Relaxed crystal structures

CaAl2Si2O7(OH)2·H2O (Pna21), relaxed in r2SCAN:
{"group": "Pna2_1", "cell": {"a": 13.075, "b": 8.758, "c": 5.866}, "sites": [["Ca", "4a", 0.2483, 0.0811, -0.0249], ["Al", "4a", -0.0018, 0.5031, 0.2441], ["Al", "4a", -0.0011, 1.0003, 0.7383], ["H", "4a", 0.025, 0.7815, 0.4893], ["H", "4a", 0.1051, 0.3308, 0.0141], ["H", "4a", 0.1705, 0.8776, 0.4981], ["H", "4a", 0.223, 0.4446, 0.9222], ["Si", "4a", 0.1316, 0.2292, 0.489], ["Si", "4a", 0.1344, 0.7267, 0.9921], ["O", "4a", 0.0397, 0.3801, 0.9995], ["O", "4a", 0.0501, 0.8879, 0.4902], ["O", "4a", 0.0627, 0.3863, 0.4885], ["O", "4a", 0.0656, 0.8839, 0.9846], ["O", "4a", 0.1183, 0.127, 0.2611], ["O", "4a", 0.1139, 0.1292, 0.7167], ["O", "4a", 0.125, 0.6153, 0.7715], ["O", "4a", 0.1166, 0.626, 0.2192], ["O", "4a", 0.2465, 0.861, 0.506], ["O", "4a", 0.2488, 0.2991, 0.4999]]}

Ba2Ca(BO3)2 (C2/m), relaxed in r2SCAN:
{"group": "C2/m", "cell": {"a": 9.406, "b": 5.62, "c": 6.619, "beta": 119.15}, "sites": [["Ca", "2a", 0, 0, 0], ["Ba", "4i", 0.7545, 0, 0.3082], ["B", "4i", 0.3947, 0, 0.243], ["O", "4i", 0.2692, 0, 0.2965], ["O", "8j", 0.4536, 0.2126, 0.2086]]}

Ba2Ca(BO3)2 (C2/m), relaxed in PBE0:
{"group": "C2/m", "cell": {"a": 9.652, "b": 5.428, "c": 6.701, "beta": 119.46}, "sites": [["Ca", "2a", 0, 0, 0], ["Ba", "4i", 0.7897, 0, 0.3147], ["B", "4i", 0.4385, 0, 0.2436], ["O", "4i", 0.2784, 0, 0.1728], ["O", "8j", 0.5195, 0.2196, 0.2736]]}
